Relaxed crystal structures

LaFeGe (P-1), relaxed in r2SCAN:
{"group": "P-1", "cell": {"a": 4.13, "b": 5.587, "c": 6.22, "alpha": 99.98, "beta": 108.14, "gamma": 90.64}, "sites": [["La", "2i", 0.084, 0.3077, 0.2091], ["Fe", "2i", 0.2005, 0.8899, 0.4274], ["Ge", "2i", 0.3961, 0.2122, 0.7742]]}
